Relaxed surfaces of MgAgGaTe3 (C2221)

Miller indices refer to the conventional cell with roughly a = 18.6 Å, b = 6.3 Å, c = 6.3 Å. A slab's termination, or an adsorbate's site, needn't be the most stable one. Unless it was free, the lattice is the bulk crystal's, which may come from another functional.

A (310) slab (6 Ag, 6 Ga, 6 Mg and 18 Te atoms), relaxed in r2SCAN+rVV10:
36
Lattice="6.3219 0 0 0 13.3394 0 0 0 25.6267" pbc="T T F"
Te 1.652 5.314 6.75
Te 1.296 0.749 7.187
Te 1.706 9.55 7.163
Ga 2.778 7.282 7.806
Ag 2.644 3.053 7.892
Mg 2.77 11.966 8.052
Ag 0.424 4.993 9.195
Te 4.777 7.171 9.431
Mg 0.002 9.48 9.366
Ga 0.098 0.779 9.473
Te 4.84 2.889 9.543
Te 4.985 11.88 9.623
Te 1.644 0.659 11.636
Te 1.794 4.93 11.633
Ga 3.276 2.749 11.664
Te 1.516 9.423 11.728
Ag 3.163 11.657 11.729
Mg 3.287 7.273 11.796
Mg 0.126 4.875 13.831
Ag 0.002 0.492 13.898
Te 4.677 2.725 13.899
Te 4.955 7.218 13.994
Ga 0.115 9.399 13.962
Te 4.805 11.49 13.991
Te 1.824 0.268 16.003
Te 1.679 9.259 16.084
Te 1.616 4.977 16.195
Ga 3.259 11.369 16.154
Mg 3.163 2.668 16.261
Ag 3.585 7.155 16.431
Mg 5.93 0.183 17.575
Ag 5.805 9.095 17.734
Ga 5.939 4.866 17.82
Te 4.457 11.399 18.44
Te 4.867 2.598 18.463
Te 4.813 6.834 18.877

A (310) slab (6 Ag, 6 Ga, 6 Mg and 18 Te atoms), relaxed in r2SCAN+rVV10:
36
Lattice="6.3219 0 0 0 13.3394 0 0 0 25.6775" pbc="T T F"
Te 4.555 11.992 6.915
Te 4.922 3.191 6.953
Te 4.664 7.358 7.332
Mg 5.929 0.774 7.807
Ag 5.842 9.823 7.905
Ga 5.974 5.241 8.011
Ag 3.442 2.907 9.277
Mg 3.355 11.887 9.345
Te 1.727 5.166 9.537
Ga 3.161 7.409 9.481
Te 1.746 9.595 9.505
Te 1.63 0.774 9.652
Te 4.676 7.323 11.64
Te 4.841 2.811 11.719
Mg 0.044 9.541 11.691
Te 4.921 11.903 11.696
Ga 0.13 0.711 11.825
Ag 0.067 5.123 11.787
Ga 3.291 2.743 13.853
Ag 3.227 11.67 13.891
Te 1.68 0.643 13.958
Te 1.76 4.891 13.982
Mg 3.205 7.253 13.986
Te 1.515 9.471 14.038
Te 4.791 2.68 16.026
Te 4.888 11.627 16.14
Te 4.906 7.199 16.173
Ga 0 9.384 16.196
Mg 0.194 4.906 16.332
Ag 0.281 0.547 16.4
Ga 2.814 11.553 17.667
Ag 2.681 6.97 17.773
Mg 2.768 2.68 17.87
Te 1.503 9.435 18.345
Te 1.761 0.263 18.725
Te 1.394 4.801 18.763

A (011) slab (10 Ag, 10 Ga, 10 Mg and 30 Te atoms), relaxed in r2SCAN+rVV10:
60
Lattice="9.0152 0 0 0 18.4388 0 0 0 23.6705" pbc="T T F"
Te 8.814 2.967 6.709
Te 4.588 9.286 6.75
Te 4.21 15.413 7.102
Te 0.002 15.509 7.217
Te 8.862 9.11 7.397
Te 4.39 2.919 7.462
Mg 1.91 4.086 7.902
Mg 6.793 4.235 7.914
Ga 6.59 10.278 7.894
Ag 2.366 10.225 7.986
Ag 6.557 16.508 7.962
Ga 2.163 16.63 8.002
Ag 8.812 2.012 9.281
Ag 4.347 8.151 9.254
Te 2.1 6.34 9.492
Te 6.6 12.306 9.485
Mg 8.873 13.937 9.49
Mg 4.374 13.984 9.475
Te 2.061 0.192 9.629
Te 6.653 6.387 9.636
Ga 8.909 7.768 9.641
Te 6.605 0.175 9.693
Ga 4.357 1.531 9.671
Te 2.138 12.337 9.71
Te 4.27 3.129 11.812
Mg 6.575 4.709 11.835
Mg 2.068 4.849 11.835
Te 4.23 9.276 11.835
Te 8.921 9.276 11.836
Ga 2.068 10.814 11.835
Ag 6.575 10.789 11.835
Te 4.472 15.489 11.844
Te 8.679 15.489 11.827
Ag 2.068 16.915 11.835
Ga 6.575 17.093 11.835
Te 8.881 3.129 11.858
Te 2.074 0.192 14.042
Te 6.546 0.175 13.978
Ga 8.794 1.531 14
Te 6.498 6.387 14.034
Ga 4.242 7.768 14.03
Te 1.997 12.337 13.961
Te 2.036 6.34 14.179
Te 6.551 12.306 14.185
Mg 4.278 13.937 14.181
Mg 8.777 13.984 14.195
Ag 4.339 2.012 14.39
Ag 8.804 8.151 14.417
Ag 1.77 10.225 15.684
Ag 6.594 16.508 15.708
Ga 1.973 16.63 15.668
Mg 2.226 4.086 15.769
Mg 6.357 4.235 15.757
Ga 6.561 10.278 15.776
Te 8.761 2.919 16.209
Te 4.289 9.11 16.273
Te 4.134 15.509 16.453
Te 8.941 15.413 16.569
Te 8.563 9.286 16.921
Te 4.337 2.967 16.962

A (510) slab (8 Ag, 8 Ga, 8 Mg and 24 Te atoms), relaxed in r2SCAN+rVV10 with the first 20 atoms held:
48
Lattice="6.3219 0 0 0 18.5248 0 0 0 28.6547" pbc="T T F"
Te 1.58 3.257 11.892
Mg 0 12.417 11.859
Ga 3.161 5.311 12.389
Te 4.871 14.695 12.498
Te 1.711 7.432 12.958
Ga 0 16.816 13.068
Te 4.741 0.345 13.564
Mg 3.161 9.71 13.597
Ag 0 2.579 14.083
Te 1.45 11.819 14.147
Te 4.611 4.733 14.507
Ag 3.161 13.974 14.571
Mg 0 6.843 15.057
Te 1.58 16.208 15.091
Ga 3.161 18.261 15.587
Te 4.871 9.12 15.696
Te 1.711 1.858 16.157
Ga 0 11.241 16.266
Mg 3.161 4.135 16.796
Te 4.741 13.295 16.762
Te 1.122 4.461 7.663
Te 1.579 9.029 8.294
Ag 2.428 6.529 8.91
Te 4.914 1.553 9.234
Mg 3.064 3.507 9.279
Te 1.614 13.005 9.666
Ga 6.213 3.7 9.806
Ga 2.743 10.687 9.76
Te 4.729 5.905 10.378
Ag 0.367 8.115 10.607
Te 1.192 17.442 10.823
Mg 2.674 15.199 10.992
Ag 3.164 0.823 11.297
Te 4.724 10.17 11.329
Te 1.563 6.382 17.326
Ag 0.003 15.729 17.357
Mg 5.835 1.353 17.663
Te 4.353 17.635 17.832
Ag 3.528 8.437 18.048
Te 1.568 10.647 18.277
Ga 3.052 12.852 18.849
Ga 5.904 5.866 18.895
Te 4.775 3.548 18.989
Mg 6.224 13.045 19.376
Te 1.753 14.999 19.421
Ag 5.588 10.024 19.744
Te 4.74 7.523 20.361
Te 4.283 12.092 20.992

A (100) slab (4 Ag, 4 Ga, 4 Mg and 12 Te atoms), relaxed in r2SCAN+rVV10:
24
Lattice="6.3219 0 0 0 6.4271 0 0 0 32.6785" pbc="T T F"
Te 1.261 1.66 8.585
Te 5.061 4.768 8.585
Mg 3.161 0 9.512
Ag 3.161 3.214 9.951
Ga 0 0 10.129
Te 4.691 1.496 11.692
Te 1.631 4.931 11.692
Ga 3.161 0 13.228
Ag 0 3.214 13.217
Te 1.669 1.57 14.724
Te 4.653 4.857 14.724
Mg 0 0 16.287
Mg 3.161 3.214 16.391
Te 4.83 1.643 17.955
Te 1.492 4.784 17.955
Ag 3.161 0 19.462
Ga 0 3.214 19.451
Te 1.53 1.718 20.986
Te 4.792 4.709 20.986
Ga 3.161 3.214 22.549
Ag 0 0 22.728
Mg 0 3.214 23.167
Te 4.422 1.554 24.093
Te 1.9 4.873 24.093

A (310) slab (10 Ag, 10 Ga, 10 Mg and 30 Te atoms), relaxed in r2SCAN+rVV10 with the first 24 atoms held:
60
Lattice="6.3219 0 0 0 13.3394 0 0 0 34.5107" pbc="T T F"
Te 4.611 2.677 13.838
Ag 0 0.485 13.943
Mg 0 4.858 13.866
Te 4.871 7.222 13.94
Ga 0 9.418 13.985
Te 4.741 11.53 13.974
Te 1.711 0.282 16.129
Ag 3.161 7.019 16.126
Te 1.58 9.312 16.095
Ga 3.161 11.425 16.084
Mg 3.161 2.646 16.203
Te 1.45 4.826 16.231
Mg 0 0.213 18.308
Te 4.611 11.372 18.28
Te 4.871 2.577 18.382
Ga 0 4.773 18.427
Te 4.741 6.885 18.416
Ag 0 9.179 18.385
Te 1.58 4.667 20.537
Ga 3.161 6.78 20.526
Ag 3.161 2.374 20.568
Te 1.711 8.976 20.571
Mg 3.161 11.34 20.645
Te 1.45 0.181 20.673
Te 1.542 5.333 6.759
Te 1.199 0.751 7.187
Te 1.607 9.56 7.172
Ga 2.683 7.294 7.808
Ag 2.529 3.065 7.888
Mg 2.676 11.974 8.052
Ag 0.359 4.984 9.224
Te 4.691 7.173 9.419
Mg 6.237 9.485 9.385
Ga 6.319 0.786 9.471
Te 4.748 2.902 9.517
Te 4.892 11.884 9.62
Te 1.559 0.668 11.626
Ga 3.185 2.756 11.633
Te 1.699 4.933 11.673
Ag 3.077 11.667 11.727
Mg 3.182 7.283 11.764
Te 1.423 9.442 11.755
Mg 0.021 8.915 22.747
Ag 6.238 4.531 22.783
Te 4.584 6.756 22.756
Te 4.86 11.265 22.837
Ga 0.024 0.103 22.878
Te 4.72 2.191 22.885
Te 1.731 4.314 24.891
Ga 3.158 2.073 25.04
Te 1.587 13.296 24.994
Mg 3.076 6.713 25.126
Te 1.53 9.025 25.092
Ag 3.52 11.214 25.286
Mg 5.837 4.224 26.459
Ag 5.69 13.133 26.623
Ga 5.844 8.904 26.702
Te 4.36 2.108 27.324
Te 4.768 6.638 27.339
Te 4.703 10.865 27.751

A (011) slab (16 Ag, 16 Ga, 16 Mg and 48 Te atoms), relaxed in r2SCAN+rVV10 with the first 30 atoms held:
96
Lattice="9.0152 0 0 0 18.4388 0 0 0 30.431" pbc="T T F"
Te 4.27 9.219 11.886
Te 4.449 15.436 11.892
Te 8.884 3.002 11.964
Te 6.59 0 14.038
Te 6.411 6.217 14.032
Te 1.976 12.222 13.96
Te 1.979 0 14.139
Ga 8.792 1.452 14.089
Ag 4.284 1.563 14.089
Te 2.158 6.217 14.146
Ag 8.792 7.657 14.089
Ga 4.284 7.767 14.089
Mg 4.284 13.749 14.089
Mg 8.792 13.909 14.089
Te 6.593 12.222 14.217
Te 8.7 3.002 16.214
Mg 1.993 4.53 16.342
Mg 6.501 4.69 16.342
Te 4.299 9.219 16.292
Ga 6.501 10.672 16.342
Ag 1.993 10.782 16.342
Te 4.12 15.436 16.285
Ag 6.501 16.876 16.342
Ga 1.993 16.986 16.342
Te 8.703 9.219 16.393
Te 8.882 15.436 16.399
Te 4.302 3.002 16.471
Te 2.008 0 18.545
Te 1.829 6.217 18.539
Te 6.409 12.222 18.467
Te 8.824 2.854 6.778
Te 4.563 9.134 6.816
Te 4.227 15.309 7.139
Te 0.016 15.408 7.168
Te 4.404 2.782 7.374
Te 8.848 9.003 7.37
Mg 1.954 3.977 7.903
Mg 6.774 4.127 7.923
Ga 6.574 10.156 7.912
Ag 2.339 10.117 8.016
Ag 6.591 16.401 7.977
Ga 2.162 16.522 8.003
Ag 4.353 8.018 9.338
Ag 8.822 1.908 9.356
Mg 8.886 13.802 9.417
Te 2.104 6.218 9.52
Te 6.601 12.206 9.479
Mg 4.384 13.907 9.529
Te 2.07 0.081 9.635
Ga 4.367 1.406 9.59
Ga 8.912 7.646 9.604
Te 6.621 0.066 9.716
Te 6.663 6.256 9.679
Te 2.159 12.233 9.742
Te 4.269 2.984 11.709
Te 8.677 15.374 11.739
Mg 2.089 4.692 11.849
Te 8.909 9.172 11.773
Ga 2.064 10.676 11.849
Mg 6.562 4.534 11.858
Ag 6.613 10.746 11.865
Ag 2.028 16.836 11.864
Ga 6.591 16.979 11.856
Ga 4.214 1.457 18.582
Ag 8.68 1.527 18.566
Ag 4.25 7.616 18.567
Ga 8.702 7.759 18.575
Mg 8.731 13.753 18.573
Mg 4.189 13.912 18.582
Te 6.617 6.155 18.692
Te 2.009 12.203 18.722
Te 6.384 18.391 18.658
Te 4.119 3.014 20.689
Te 8.672 9.285 20.715
Te 4.208 9.301 20.796
Ga 1.911 10.625 20.841
Te 8.63 15.475 20.752
Ga 6.382 16.866 20.827
Mg 1.894 4.688 20.902
Te 4.174 15.437 20.911
Te 8.693 2.986 20.952
Mg 6.407 4.583 21.014
Ag 6.471 11.127 21.075
Ag 1.925 17.237 21.093
Ag 3.939 0.897 22.415
Ga 4.116 7.302 22.428
Ga 8.719 0.936 22.519
Ag 8.702 7.181 22.454
Mg 4.324 13.196 22.528
Mg 8.519 13.346 22.508
Te 1.874 12.002 23.057
Te 6.445 18.222 23.061
Te 2.051 6.089 23.292
Te 6.262 6.188 23.263
Te 1.715 18.353 23.615
Te 6.469 12.074 23.653
